Relaxed structures: Ti4Ag3

In Ti4Ag3, every Ag atom was replaced by Mg, Cu or Au. Each began in the structure of Ti4Ag3, and the atoms and the lattice relaxed within its symmetry.

Ti4Ag3 (I4/mmm), relaxed in r2SCAN (VASP):
{"group": "I4/mmm", "cell": {"a": 2.917, "c": 28.203}, "sites": [["Ag", "2a", 0, 0, 0], ["Ag", "4e", 0, 0, 0.2865], ["Ti", "4e", 0, 0, 0.1402], ["Ti", "4e", 0, 0, 0.4265]]}

Ti4Ag3 (I4/mmm), relaxed in PBEsol (VASP):
{"group": "I4/mmm", "cell": {"a": 2.884, "c": 27.912}, "sites": [["Ag", "2a", 0, 0, 0], ["Ag", "4e", 0, 0, 0.2863], ["Ti", "4e", 0, 0, 0.1406], ["Ti", "4e", 0, 0, 0.4264]]}

Ti4Ag3 (I4/mmm), relaxed in GAM (VASP):
{"group": "I4/mmm", "cell": {"a": 2.936, "c": 29.233}, "sites": [["Ag", "2a", 0, 0, 0], ["Ag", "4e", 0, 0, 0.2872], ["Ti", "4e", 0, 0, 0.1384], ["Ti", "4e", 0, 0, 0.4263]]}

Ti4Mg3 (I4/mmm), relaxed in PBEsol (VASP):
{"group": "I4/mmm", "cell": {"a": 2.839, "c": 32.488}, "sites": [["Mg", "2a", 0, 0, 0], ["Mg", "4e", 0, 0, 0.2889], ["Ti", "4e", 0, 0, 0.1359], ["Ti", "4e", 0, 0, 0.4233]]}

Ti4Mg3 (I4/mmm), relaxed in GAM (VASP):
{"group": "I4/mmm", "cell": {"a": 2.863, "c": 32.502}, "sites": [["Mg", "2a", 0, 0, 0], ["Mg", "4e", 0, 0, 0.2885], ["Ti", "4e", 0, 0, 0.1371], ["Ti", "4e", 0, 0, 0.4241]]}

Ti4Cu3 (I4/mmm), relaxed in PBEsol (VASP):
{"group": "I4/mmm", "cell": {"a": 3.01, "c": 22.066}, "sites": [["Cu", "2a", 0, 0, 0], ["Cu", "4e", 0, 0, 0.2794], ["Ti", "4e", 0, 0, 0.1532], ["Ti", "4e", 0, 0, 0.4264]]}

Ti4Cu3 (I4/mmm), relaxed in GAM (VASP):
{"group": "I4/mmm", "cell": {"a": 3.052, "c": 22.901}, "sites": [["Cu", "2a", 0, 0, 0], ["Cu", "4e", 0, 0, 0.2796], ["Ti", "4e", 0, 0, 0.1517], ["Ti", "4e", 0, 0, 0.4262]]}

Ti4Au3 (I4/mmm), relaxed in PBEsol (VASP):
{"group": "I4/mmm", "cell": {"a": 3.25, "c": 21.751}, "sites": [["Au", "2a", 0, 0, 0], ["Au", "4e", 0, 0, 0.2895], ["Ti", "4e", 0, 0, 0.1463], ["Ti", "4e", 0, 0, 0.4271]]}

Ti4Au3 (I4/mmm), relaxed in GAM (VASP):
{"group": "I4/mmm", "cell": {"a": 3.232, "c": 23.486}, "sites": [["Au", "2a", 0, 0, 0], ["Au", "4e", 0, 0, 0.2892], ["Ti", "4e", 0, 0, 0.1446], ["Ti", "4e", 0, 0, 0.4258]]}

Ti4Cu3 (I4/mmm), held on the lattice of Ti4Ag3, relaxed in r2SCAN (VASP):
{"group": "I4/mmm", "cell": {"a": 2.916, "c": 28.205}, "sites": [["Cu", "2a", 0, 0, 0], ["Cu", "4e", 0, 0, 0.2808], ["Ti", "4e", 0, 0, 0.1455], ["Ti", "4e", 0, 0, 0.4279]]}

Ti4Cu3 (I4/mmm), held on the lattice of Ti4Ag3, relaxed in PBEsol (VASP):
{"group": "I4/mmm", "cell": {"a": 2.883, "c": 27.917}, "sites": [["Cu", "2a", 0, 0, 0], ["Cu", "4e", 0, 0, 0.2806], ["Ti", "4e", 0, 0, 0.1459], ["Ti", "4e", 0, 0, 0.4276]]}

Ti4Cu3 (I4/mmm), held on the lattice of Ti4Ag3, relaxed in GAM (VASP):
{"group": "I4/mmm", "cell": {"a": 2.936, "c": 29.233}, "sites": [["Cu", "2a", 0, 0, 0], ["Cu", "4e", 0, 0, 0.2831], ["Ti", "4e", 0, 0, 0.1428], ["Ti", "4e", 0, 0, 0.4271]]}
